Relaxed structures from a DFT study of these cases:
- an N dangling bond (backed by three Ga) with added F near the interface of Al2O3 on GaN(0001)
- an N dangling bond (backed by three Ga) near the interface of Al2O3 on GaN(0001)

They can include metastable forms and reference structures, such as a clean host or a free molecule. Learned potentials proposed many of the starting structures, and made any amorphous part.

A periodic cell (Al52FGa75H4N75O79, charge +1), relaxed in r2SCAN:
286
Lattice="11.4785 0 0 -0.4415 11.47 0 -0.3313 -0.3754 23.6772" pbc="T T T"
N 2.543 3.982 0.049
N 7.879 5.49 0.035
N 0.801 10.073 0.041
N 8.747 2.451 0.101
N 10.952 4.776 0.098
N 4.776 6.246 0.137
N 6.974 8.549 0.146
N 6.55 0.169 0.221
N 0.342 1.675 0.181
N 1.7 7.048 0.248
N 3.921 9.368 0.161
N 10.058 7.829 0.302
N 9.161 10.884 0.281
Ga 5.168 1.476 0.658
Ga 2.168 2.175 0.674
Ga 10.481 3.001 0.75
Ga 7.365 3.732 0.66
Ga 4.325 4.455 0.721
Ga 1.232 5.204 0.741
Ga 3.525 7.569 0.748
Ga 2.554 10.615 0.727
Ga 8.307 0.729 0.84
Ga 9.591 5.998 0.798
Ga 6.575 6.741 0.752
Ga 0.354 8.346 0.835
Ga 5.68 9.827 0.806
Ga 10.971 11.327 0.79
Ga 8.691 9.082 0.88
N 2.121 2.166 2.649
N 5.188 1.433 2.655
N 10.51 2.967 2.709
N 7.408 3.728 2.667
N 4.322 4.477 2.693
N 1.245 5.199 2.683
N 6.56 6.78 2.718
N 3.514 7.559 2.682
N 5.654 9.857 2.748
N 2.539 10.599 2.703
N 10.957 11.357 2.74
N 8.291 0.693 2.771
N 9.636 6.018 2.762
N 0.398 8.284 2.8
N 8.729 9.092 2.807
Ga 1.778 6.965 3.191
Ga 3.441 0.911 3.328
Ga 0.359 1.691 3.336
Ga 5.655 3.203 3.316
Ga 2.574 3.926 3.325
Ga 4.802 6.252 3.323
Ga 3.878 9.348 3.342
Ga 6.512 0.184 3.355
Ga 8.734 2.484 3.357
Ga 10.96 4.742 3.368
Ga 7.862 5.492 3.352
Ga 10.061 7.81 3.401
Ga 6.953 8.566 3.385
Ga 0.798 10.095 3.396
Ga 9.175 10.887 3.392
N 2.109 6.623 5.145
N 6.509 0.182 5.309
N 3.434 0.882 5.294
N 0.342 1.733 5.302
N 8.741 2.48 5.318
N 5.664 3.206 5.282
N 2.607 3.849 5.288
N 10.969 4.765 5.334
N 7.871 5.516 5.31
N 4.796 6.251 5.288
N 6.882 8.592 5.332
N 3.833 9.348 5.306
N 9.155 10.905 5.35
F 0.708 7.228 5.376
N 9.899 7.885 5.363
N 0.738 10.183 5.353
Ga 5.181 1.442 5.944
Ga 7.412 3.741 5.95
Ga 4.34 4.463 5.917
Ga 6.554 6.782 5.949
Ga 11.337 0.018 5.997
Ga 8.264 0.708 5.965
Ga 2.123 2.123 5.976
Ga 10.492 2.984 5.974
Ga 1.286 5.023 6.005
Ga 9.62 6.047 5.978
Ga 3.574 7.58 5.984
Ga 8.594 9.151 5.987
Ga 5.593 9.893 5.958
Ga 2.525 10.611 5.994
Ga -0.083 8.726 6.202
N 8.274 0.684 7.917
N 5.161 1.456 7.891
N 2.086 2.196 7.936
N 10.509 2.965 7.936
N 7.406 3.748 7.899
N 4.307 4.512 7.86
N 1.217 5.257 7.935
N 9.601 6.036 7.924
N 6.529 6.82 7.892
N 3.413 7.584 7.898
N 8.729 9.113 7.936
N 5.604 9.891 7.904
N 2.51 10.631 7.937
N -0.098 -0.078 7.954
N 0.289 8.366 8.01
Ga 8.727 2.463 8.549
Ga 5.63 3.235 8.507
Ga 4.761 6.294 8.498
Ga 1.653 7.067 8.548
Ga 6.943 8.626 8.533
Ga 6.496 0.213 8.563
Ga 3.418 0.937 8.597
Ga 0.335 1.687 8.645
Ga 2.577 3.971 8.555
Ga 10.893 4.757 8.585
Ga 7.83 5.531 8.565
Ga 10.001 7.792 8.645
Ga 3.845 9.377 8.562
Ga 9.168 10.899 8.601
Ga 0.779 10.136 8.682
N 5.622 3.26 10.43
N 4.767 6.327 10.411
N 6.473 0.258 10.506
N 3.389 0.932 10.546
N 8.731 2.462 10.482
N 2.591 3.983 10.504
N 7.802 5.542 10.523
N 1.677 7.042 10.53
N 6.969 8.675 10.457
N 3.836 9.383 10.49
N 9.203 10.898 10.542
N 0.334 1.646 10.632
N 10.866 4.756 10.552
N 10.042 7.764 10.572
N 0.787 10.039 10.615
Ga 1.215 5.228 11.004
Ga 7.382 3.727 11.057
Ga 4.37 4.562 11.077
Ga 6.497 6.875 11.083
Ga 3.472 7.592 11.089
Ga 8.747 9.127 11.122
Ga 5.617 9.933 11.074
Ga 8.262 0.683 11.19
Ga 5.136 1.53 11.179
Ga 2.114 2.221 11.212
Ga 10.465 2.94 11.152
Ga 2.531 10.623 11.233
Ga -0.089 -0.181 11.332
Ga 9.52 6.022 11.295
Ga 0.324 8.245 11.265
H 8.287 0.624 12.721
O 1.101 5.045 12.831
O 6.579 7.394 12.841
O 4.776 1.951 12.949
O 7.312 3.374 12.876
O 4.775 4.788 12.911
O 3.873 7.511 12.886
O 9.063 8.975 12.941
O 5.325 10.007 12.884
O 1.831 2.466 13.043
O 10.391 3.016 13.081
O 9.028 6.135 13.142
O -0.262 10.724 13.115
O 2.55 10.84 13.103
O 0.223 7.861 13.161
Al 8.136 7.677 13.68
Al 5.602 3.318 13.75
Al 0.508 3.606 13.796
Al 5.29 8.392 13.815
Al 8.722 2.909 13.892
Al 4.028 6.071 13.919
Al 0.84 6.39 13.943
Al 4.158 10.907 13.953
Al 10.564 9.209 14.091
Al 1.13 11.143 14.325
Al 2.848 2.407 14.521
O 8.656 1.335 14.751
O -0.284 5.237 14.825
O 2.43 6.2 14.759
Al 9.343 5.74 14.922
O 6.961 8.629 14.861
O 5.539 0.481 15.013
O 4.12 3.612 14.992
O 4.247 9.428 14.977
O 5.08 6.865 15.063
O 9.649 7.63 15.105
O 3.052 0.748 15.214
O 0.424 0.787 15.195
O 6.654 2.984 15.226
O 8.976 4.024 15.188
O 0.71 9.619 15.234
O 9.442 10.254 15.234
Al 10.148 0.511 15.38
O 1.364 3.153 15.355
Al 7.028 1.18 15.595
O 7.531 5.952 15.651
Al 7.957 9.648 15.953
Al 6.5 7.323 16.132
Al 7.46 4.23 16.289
Al 4.504 0.85 16.501
Al 2.43 6.504 16.506
Al 0.629 1.994 16.641
Al -0.145 5.085 16.632
O 7.252 11.103 16.564
Al 4.341 3.972 16.724
Al 4.076 9.167 16.667
O 10.324 1.475 16.84
O 0.745 6.537 16.875
O 2.599 8.223 16.851
Al 0.976 9.081 16.889
O 9.737 5.83 16.961
Al 9.619 7.616 17.027
O 7.968 8.276 17.089
O 6.148 1.453 17.211
O 3.81 2.376 17.273
O 5.919 4.536 17.364
O 3.222 5.22 17.417
O 5.329 8.059 17.354
O 10.764 8.908 17.437
O 0.027 3.584 17.513
O 3.982 10.762 17.462
O 8.499 3.828 17.775
Al 9.536 2.458 18.037
Al 7.138 0.374 18.083
O 1.51 1.406 18.126
O 1.556 9.852 18.471
Al 9.063 5.366 18.698
O 8.488 1.185 18.769
Al 3.298 2.318 18.963
O 9.699 7.221 19.005
Al 5.077 7.678 19.067
Al 10.275 9.312 19.116
Al 1.536 -0.021 19.201
Al 5.896 4.636 19.194
O 5.908 10.792 19.252
O -0.626 11.028 19.306
Al 0.314 3.467 19.378
O 2.143 3.676 19.366
Al 2.926 5.325 19.369
O 4.65 6.011 19.43
O 3.75 8.813 19.433
O 8.688 10.125 19.363
Al 4.095 10.655 19.357
O 10.558 2.203 19.496
O 10.701 4.957 19.471
O 1.668 6.643 19.45
O 3.393 0.6 19.595
Al 1.943 8.447 19.646
Al 9.866 0.503 19.68
O 4.816 3.264 19.66
O 7.536 5.216 19.701
Al -0.197 6.67 19.821
O 6.509 8.092 19.935
Al 7.117 9.688 19.863
O 0.114 8.507 20.082
O 1.584 -0.287 21.139
O 6.735 2.057 21.335
O 0.537 3.609 21.306
O 3.045 5.138 21.295
O 3.989 10.625 21.315
O 9.335 0.627 21.415
O 3.419 2.275 21.542
Al 5.249 2.923 21.535
O 5.819 4.753 21.519
O 2.043 8.643 21.469
O 8.958 3.847 21.567
Al 7.611 5.127 21.637
O 10.795 6.321 21.565
O 7.244 9.758 21.635
Al 3.171 0.451 21.664
O 8.032 6.916 21.73
O 4.842 7.637 21.736
O 10.032 9.259 21.75
Al 2.244 3.631 21.831
Al 0.479 9.584 21.76
Al 8.35 2.123 21.887
Al 10.605 4.513 21.884
Al 4.495 5.886 21.948
Al 6.642 8.066 21.88
Al 3.676 9.003 21.981
Al 9.638 7.524 22.148
Al 8.769 10.475 22.137
H -0.019 1.274 22.837
H 6.256 -0.232 22.876
H 1.344 6.714 22.904
N 3.103 0.497 23.641
N 5.275 2.853 23.639

A periodic cell (Al52FGa75H4N75O79, net moment 1 μB), relaxed in r2SCAN:
286
Lattice="11.4785 0 0 -0.4415 11.47 0 -0.3313 -0.3754 23.6772" pbc="T T T"
N 2.537 3.994 0.047
N 7.842 5.495 0.006
N 0.796 10.113 0.008
N 8.74 2.461 0.106
N 10.951 4.788 0.099
N 6.963 8.555 0.148
N 6.541 0.173 0.233
N 0.335 1.696 0.186
N 4.744 6.265 0.163
N 1.686 7.067 0.218
N 3.906 9.366 0.186
N 10.043 7.839 0.267
N 9.156 10.892 0.281
Ga 5.16 1.485 0.668
Ga 2.159 2.196 0.692
Ga 7.352 3.739 0.665
Ga 4.31 4.468 0.741
Ga 2.545 10.631 0.736
Ga 10.475 3.02 0.767
Ga 1.234 5.238 0.763
Ga 9.559 6.005 0.769
Ga 6.551 6.752 0.766
Ga 3.473 7.573 0.816
Ga 0.346 8.375 0.796
Ga 5.669 9.828 0.827
Ga 10.967 11.345 0.793
Ga 8.303 0.736 0.851
Ga 8.689 9.082 0.884
N 5.188 1.442 2.662
N 2.118 2.188 2.667
N 10.499 2.973 2.718
N 7.388 3.716 2.668
N 4.323 4.486 2.707
N 1.286 5.211 2.67
N 9.534 5.997 2.68
N 6.515 6.794 2.728
N 0.374 8.41 2.697
N 2.555 10.633 2.703
N 10.949 11.393 2.737
N 8.288 0.694 2.779
N 3.439 7.566 2.752
N 8.719 9.098 2.805
N 5.65 9.857 2.764
Ga 3.44 0.934 3.343
Ga 5.645 3.209 3.334
Ga 2.563 3.962 3.343
Ga 7.824 5.492 3.344
Ga 6.511 0.185 3.367
Ga 0.352 1.707 3.362
Ga 8.732 2.487 3.373
Ga 10.947 4.769 3.391
Ga 4.756 6.275 3.36
Ga 1.655 7.039 3.4
Ga 10.073 7.792 3.392
Ga 6.961 8.569 3.409
Ga 3.87 9.354 3.373
Ga 0.803 10.131 3.384
Ga 9.181 10.883 3.402
F -0.097 6.529 4.153
N 6.512 0.188 5.319
N 3.422 0.936 5.305
N 0.349 1.669 5.324
N 8.726 2.459 5.332
N 5.643 3.226 5.297
N 2.542 3.98 5.311
N 7.856 5.514 5.306
N 4.783 6.289 5.316
N 3.877 9.371 5.327
N 0.786 10.098 5.338
N 10.921 4.641 5.412
N 1.77 7.066 5.411
N 9.988 7.879 5.408
N 6.95 8.599 5.355
N 9.173 10.898 5.354
Ga 4.311 4.506 5.927
Ga 8.275 0.688 5.971
Ga 5.18 1.453 5.953
Ga 2.096 2.204 5.975
Ga 10.494 2.91 6.022
Ga 7.409 3.743 5.957
Ga 1.214 5.268 5.983
Ga 9.627 6.028 5.964
Ga 6.548 6.798 5.955
Ga 3.484 7.585 5.992
Ga 0.341 8.306 5.984
Ga 8.708 9.129 6.016
Ga 5.628 9.883 5.968
Ga 2.538 10.627 5.976
Ga 10.948 11.369 5.997
N 8.287 0.669 7.926
N 5.173 1.451 7.9
N 2.094 2.197 7.939
N 7.415 3.738 7.909
N 4.314 4.512 7.873
N 9.609 6.018 7.926
N 6.549 6.813 7.902
N 3.451 7.58 7.938
N 0.349 8.309 7.949
N 5.631 9.886 7.916
N 2.532 10.627 7.928
N -0.075 -0.105 7.956
N 10.513 2.925 7.98
N 1.22 5.256 7.968
N 8.75 9.105 7.963
Ga 5.635 3.233 8.511
Ga 2.572 3.976 8.546
Ga 4.781 6.294 8.506
Ga 6.97 8.616 8.537
Ga 6.51 0.204 8.568
Ga 3.422 0.929 8.587
Ga 0.353 1.655 8.647
Ga 8.731 2.446 8.565
Ga 10.907 4.738 8.579
Ga 7.85 5.526 8.567
Ga 1.686 7.053 8.574
Ga 10.065 7.788 8.587
Ga 3.867 9.369 8.56
Ga 0.791 10.075 8.621
Ga 9.193 10.886 8.6
N 5.63 3.253 10.436
N 4.785 6.317 10.425
N 6.484 0.251 10.512
N 3.398 0.924 10.542
N 8.735 2.448 10.5
N 2.602 3.973 10.508
N 7.815 5.532 10.529
N 10.069 7.753 10.544
N 6.983 8.665 10.465
N 3.853 9.379 10.495
N 9.216 10.891 10.544
N 0.347 1.63 10.638
N 10.875 4.74 10.559
N 1.7 7.028 10.564
N 0.801 10.018 10.585
Ga 1.224 5.215 11.004
Ga 10.475 2.926 11.149
Ga 7.389 3.721 11.061
Ga 4.375 4.555 11.078
Ga 6.511 6.866 11.086
Ga 3.489 7.587 11.092
Ga 8.772 9.109 11.1
Ga 5.63 9.926 11.076
Ga 8.273 0.667 11.198
Ga 5.142 1.522 11.177
Ga 2.124 2.212 11.208
Ga 2.535 10.613 11.216
Ga 9.538 6.019 11.28
Ga 0.339 8.234 11.257
Ga -0.51 11.269 11.312
H 8.291 0.597 12.73
O 1.105 5.029 12.837
O 6.584 7.385 12.847
O 7.314 3.369 12.882
O 4.776 4.783 12.919
O 3.884 7.513 12.893
O 9.074 8.964 12.928
O 5.335 10.006 12.889
O 4.78 1.943 12.951
O 1.838 2.453 13.043
O 10.398 3.003 13.087
O 9.036 6.133 13.138
O -0.249 10.708 13.102
O 2.554 10.837 13.095
O 0.225 7.854 13.164
Al 8.143 7.674 13.672
Al 5.603 3.313 13.751
Al 0.515 3.591 13.793
Al 5.295 8.391 13.815
Al 8.729 2.907 13.89
Al 4.031 6.072 13.92
Al 0.841 6.38 13.937
Al 4.162 10.905 13.948
Al 10.57 9.201 14.077
Al 1.133 11.137 14.312
Al 2.854 2.399 14.518
O 8.656 1.335 14.753
O -0.284 5.236 14.83
O 2.429 6.2 14.759
Al 9.344 5.739 14.917
O 6.964 8.629 14.858
O 5.54 0.477 15.014
O 4.121 3.602 14.995
O 4.247 9.427 14.977
O 5.08 6.863 15.068
O 9.649 7.63 15.103
O 3.053 0.742 15.214
O 0.423 0.784 15.179
O 6.651 2.982 15.23
O 8.976 4.022 15.186
O 0.712 9.622 15.233
O 9.442 10.251 15.221
Al 10.148 0.507 15.371
O 1.37 3.145 15.354
Al 7.027 1.18 15.595
O 7.53 5.95 15.65
Al 7.959 9.647 15.947
Al 6.501 7.324 16.13
Al 7.459 4.229 16.289
Al 4.503 0.847 16.502
Al 2.424 6.501 16.505
Al 0.63 1.985 16.633
Al -0.153 5.082 16.635
O 7.255 11.102 16.563
Al 4.34 3.969 16.724
Al 4.073 9.166 16.666
O 10.327 1.459 16.837
O 2.593 8.222 16.848
O 0.743 6.527 16.889
Al 0.974 9.092 16.89
O 9.731 5.832 16.958
Al 9.619 7.617 17.023
O 7.968 8.277 17.085
O 6.148 1.448 17.211
O 3.811 2.373 17.276
O 5.918 4.534 17.364
O 3.22 5.217 17.41
O 5.331 8.064 17.351
O 10.762 8.912 17.435
O 0.01 3.57 17.502
O 3.981 10.761 17.46
O 8.501 3.827 17.771
Al 9.55 2.463 18.027
Al 7.143 0.374 18.083
O 1.508 1.401 18.116
O 1.554 9.86 18.467
Al 9.057 5.367 18.694
O 8.49 1.195 18.761
Al 3.302 2.323 18.967
O 9.693 7.229 19
Al 5.07 7.684 19.063
Al 10.265 9.313 19.117
Al 1.531 -0.016 19.199
Al 5.887 4.646 19.195
O 8.675 10.131 19.347
O 5.904 10.802 19.255
O -0.633 11.028 19.306
Al 0.311 3.475 19.377
O 2.138 3.68 19.351
O 10.706 4.966 19.438
Al 2.925 5.327 19.368
O 4.643 6.018 19.41
O 3.745 8.819 19.42
Al 4.092 10.658 19.36
O 10.561 2.205 19.494
O 1.671 6.649 19.45
O 3.398 0.605 19.591
Al 1.942 8.453 19.645
Al 9.86 0.509 19.678
O 4.809 3.272 19.657
O 7.53 5.217 19.697
Al -0.197 6.673 19.81
O 6.495 8.101 19.936
Al 7.11 9.693 19.866
O 0.113 8.509 20.071
O 1.582 -0.269 21.124
O 6.729 2.083 21.338
O 0.532 3.626 21.297
O 3.04 5.143 21.292
O 3.979 10.625 21.323
O 9.322 0.635 21.41
O 3.408 2.285 21.532
Al 5.237 2.94 21.542
O 5.794 4.772 21.511
O 10.778 6.322 21.544
O 2.038 8.66 21.463
O 8.955 3.858 21.563
Al 7.593 5.134 21.639
O 7.238 9.763 21.636
Al 3.167 0.46 21.669
O 8.015 6.924 21.714
O 4.826 7.644 21.739
O 10.02 9.272 21.721
Al 2.235 3.641 21.84
Al 0.473 9.606 21.751
Al 8.344 2.137 21.893
Al 10.602 4.521 21.9
Al 6.628 8.072 21.887
Al 4.472 5.898 21.978
Al 3.662 9.007 22.009
Al 9.624 7.532 22.124
Al 8.762 10.483 22.141
H -0.018 1.301 22.842
H 6.246 -0.232 22.889
H 1.366 6.723 22.875
N 3.096 0.514 23.644
N 5.259 2.864 23.64

A periodic cell (Al52FGa75H4N75O79, net moment 1 μB), relaxed in r2SCAN:
286
Lattice="11.4785 0 0 -0.4415 11.47 0 -0.3313 -0.3754 23.6772" pbc="T T T"
N 2.56 3.98 0.009
N 7.87 5.5 0.033
N 8.747 2.459 0.106
N 10.939 4.782 0.062
N 6.966 8.557 0.147
N 6.548 0.174 0.229
N 0.341 1.703 0.182
N 4.761 6.263 0.157
N 1.691 7.069 0.205
N 10.029 7.838 0.244
N 3.912 9.373 0.175
N 9.161 10.89 0.28
Ga 5.171 1.487 0.669
Ga 2.168 2.193 0.684
Ga 7.367 3.742 0.674
Ga 4.32 4.464 0.732
Ga 1.23 5.194 0.665
Ga 0.319 8.41 0.708
Ga 2.549 10.637 0.725
Ga 10.479 3.022 0.766
Ga 9.592 6.01 0.789
Ga 6.569 6.752 0.77
Ga 3.506 7.581 0.774
Ga 5.678 9.833 0.824
Ga 10.968 11.357 0.789
Ga 8.309 0.736 0.852
Ga 8.691 9.084 0.886
N 1.265 5.178 2.573
N 0.343 8.428 2.611
N 5.195 1.447 2.66
N 2.124 2.194 2.659
N 10.51 2.988 2.719
N 7.408 3.735 2.674
N 4.323 4.489 2.699
N 9.631 6.026 2.741
N 6.535 6.792 2.73
N 3.435 7.561 2.745
N 2.553 10.632 2.694
N 10.956 11.394 2.733
N 8.294 0.697 2.777
N 8.734 9.092 2.809
N 5.65 9.854 2.761
Ga 1.62 7.03 2.968
Ga 3.442 0.941 3.338
Ga 5.654 3.219 3.331
Ga 2.561 3.972 3.329
Ga 6.515 0.189 3.365
Ga 0.357 1.712 3.355
Ga 8.741 2.492 3.372
Ga 10.984 4.774 3.399
Ga 7.863 5.507 3.354
Ga 4.772 6.265 3.356
Ga 10.104 7.812 3.405
Ga 6.969 8.572 3.409
Ga 3.868 9.367 3.369
Ga 0.803 10.13 3.376
Ga 9.185 10.886 3.399
F 0.377 6.659 4.304
N 6.516 0.191 5.316
N 3.421 0.934 5.301
N 0.349 1.681 5.318
N 8.729 2.463 5.329
N 5.639 3.231 5.294
N 2.528 3.998 5.303
N 7.864 5.516 5.31
N 4.787 6.288 5.309
N 3.879 9.374 5.32
N 0.783 10.083 5.332
N 10.931 4.684 5.385
N 10.02 7.85 5.384
N 6.954 8.595 5.353
N 9.18 10.889 5.351
Ga 5.182 1.452 5.949
Ga 4.306 4.504 5.928
N 1.756 7.064 5.909
Ga 11.392 -0.093 5.992
Ga 8.284 0.685 5.966
Ga 2.101 2.203 5.97
Ga 10.494 2.929 6.003
Ga 7.408 3.74 5.953
Ga 9.627 6.023 5.974
Ga 6.559 6.793 5.955
Ga 3.559 7.604 6.005
Ga 8.721 9.111 6
Ga 5.641 9.889 5.965
Ga 2.536 10.625 5.978
Ga 1.201 5.208 6.076
Ga 0.3 8.346 6.075
N 8.287 0.667 7.921
N 5.17 1.45 7.897
N 2.094 2.196 7.936
N 7.411 3.738 7.906
N 4.305 4.51 7.875
N 9.608 6.019 7.933
N 6.544 6.811 7.901
N 5.626 9.886 7.913
N 2.524 10.625 7.929
N -0.078 -0.097 7.953
N 10.507 2.935 7.965
N 1.203 5.223 8.046
N 3.459 7.583 7.961
N 0.316 8.334 8.024
N 8.748 9.098 7.95
Ga 5.632 3.233 8.507
Ga 4.782 6.285 8.516
Ga 6.966 8.618 8.531
Ga 6.508 0.206 8.562
Ga 3.418 0.93 8.586
Ga 0.346 1.665 8.639
Ga 8.727 2.445 8.555
Ga 2.576 3.961 8.577
Ga 10.884 4.732 8.613
Ga 7.844 5.525 8.567
Ga 1.67 7.053 8.58
Ga 10.04 7.788 8.62
Ga 3.863 9.383 8.569
Ga 0.783 10.097 8.65
Ga 9.189 10.883 8.592
N 5.628 3.254 10.434
N 4.782 6.314 10.433
N 6.482 0.25 10.508
N 3.396 0.924 10.543
N 8.732 2.448 10.493
N 2.604 3.967 10.532
N 7.811 5.531 10.53
N 6.981 8.665 10.462
N 3.849 9.381 10.504
N 9.214 10.889 10.54
N 0.344 1.635 10.638
N 10.864 4.739 10.584
N 1.695 7.029 10.575
N 10.056 7.75 10.57
N 0.8 10.027 10.607
Ga 1.221 5.213 11.007
Ga 7.387 3.718 11.057
Ga 4.377 4.551 11.088
Ga 6.511 6.866 11.085
Ga 3.486 7.586 11.095
Ga 8.765 9.113 11.109
Ga 5.631 9.925 11.072
Ga 8.272 0.667 11.19
Ga 5.143 1.522 11.172
Ga 2.121 2.207 11.219
Ga 10.468 2.922 11.155
Ga 2.535 10.617 11.227
Ga 9.528 6.016 11.294
Ga 0.335 8.237 11.261
Ga -0.517 11.276 11.316
H 8.293 0.605 12.722
O 1.103 5.028 12.843
O 6.585 7.384 12.848
O 4.788 1.94 12.946
O 7.312 3.372 12.882
O 4.773 4.781 12.928
O 3.883 7.511 12.897
O 9.069 8.973 12.939
O 5.345 9.999 12.888
O 1.827 2.447 13.056
O 10.389 2.998 13.092
O 9.027 6.133 13.147
O -0.255 10.719 13.111
O 2.558 10.848 13.109
O 0.222 7.861 13.174
Al 5.599 3.31 13.749
Al 8.142 7.677 13.675
Al 0.503 3.592 13.793
Al 5.298 8.382 13.812
Al 8.721 2.903 13.89
Al 4.025 6.07 13.924
Al 0.835 6.382 13.938
Al 4.173 10.891 13.94
Al 10.568 9.21 14.079
Al 1.129 11.154 14.318
Al 2.831 2.409 14.538
O 8.641 1.331 14.753
O -0.295 5.24 14.827
O 2.423 6.201 14.765
Al 9.336 5.737 14.919
O 6.963 8.623 14.864
O 5.519 0.477 15.016
O 4.11 3.599 15.001
O 4.248 9.418 14.973
O 5.079 6.856 15.071
O 9.646 7.627 15.11
O 0.406 0.796 15.178
O 3.024 0.761 15.242
O 6.643 2.98 15.231
O 8.972 4.017 15.19
O 0.711 9.637 15.238
O 9.439 10.249 15.232
Al 10.135 0.508 15.37
O 1.348 3.161 15.365
Al 7.012 1.176 15.593
O 7.529 5.945 15.656
Al 7.956 9.643 15.953
Al 6.5 7.318 16.131
Al 7.456 4.224 16.288
Al 4.484 0.848 16.505
Al 2.416 6.498 16.51
Al 0.614 1.981 16.635
Al -0.157 5.067 16.627
O 7.241 11.096 16.56
Al 4.337 3.968 16.727
Al 4.069 9.159 16.661
O 10.31 1.456 16.839
O 0.742 6.501 16.905
O 2.583 8.221 16.851
Al 0.975 9.111 16.892
O 9.731 5.825 16.966
Al 9.62 7.612 17.021
O 7.969 8.272 17.091
O 6.137 1.446 17.21
O 3.807 2.378 17.295
O 5.327 8.059 17.349
O 5.916 4.535 17.361
O 3.223 5.22 17.418
O 10.767 8.904 17.437
O -0.004 3.565 17.512
O 3.976 10.754 17.454
O 8.493 3.823 17.776
Al 9.54 2.458 18.033
Al 7.135 0.372 18.079
O 1.479 1.401 18.116
O 1.558 9.867 18.469
Al 9.06 5.362 18.696
O 8.48 1.189 18.765
Al 3.346 2.334 19
O 9.698 7.224 19.006
Al 5.073 7.682 19.062
Al 10.261 9.306 19.117
Al 1.527 -0.008 19.195
Al 5.901 4.648 19.186
O 5.9 10.798 19.25
O 8.671 10.128 19.339
Al 4.088 10.655 19.348
O -0.635 11.019 19.315
Al 0.317 3.453 19.371
O 2.152 3.674 19.367
Al 2.929 5.331 19.365
O 4.653 6.015 19.418
O 3.745 8.814 19.419
O 10.552 2.197 19.499
O 10.702 4.951 19.464
O 1.674 6.647 19.454
O 3.403 0.606 19.577
Al 1.944 8.453 19.639
Al 9.855 0.5 19.676
O 4.84 3.275 19.666
O 7.533 5.221 19.697
Al -0.191 6.669 19.806
O 6.495 8.102 19.936
Al 7.108 9.694 19.864
O 0.118 8.509 20.067
O 1.589 -0.257 21.113
O 6.732 2.056 21.342
O 0.536 3.61 21.29
O 3.049 5.146 21.287
O 3.984 10.626 21.313
O 9.324 0.628 21.41
O 3.43 2.278 21.508
O 5.809 4.767 21.531
O 10.781 6.325 21.54
O 2.039 8.665 21.458
Al 5.258 2.934 21.555
O 8.942 3.849 21.552
Al 7.599 5.132 21.647
O 7.238 9.763 21.634
Al 3.177 0.459 21.663
O 8.005 6.919 21.708
O 4.827 7.644 21.738
O 10.016 9.268 21.708
Al 0.473 9.619 21.725
Al 2.249 3.63 21.804
Al 8.346 2.127 21.895
Al 10.592 4.514 21.856
Al 6.627 8.074 21.886
Al 4.485 5.894 21.97
Al 3.667 9.01 21.996
Al 9.612 7.529 22.101
Al 8.762 10.48 22.141
H -0.016 1.308 22.838
H 6.254 -0.228 22.885
H 1.392 6.737 22.861
N 3.107 0.516 23.635
N 5.274 2.865 23.642
N 0.468 9.762 23.654
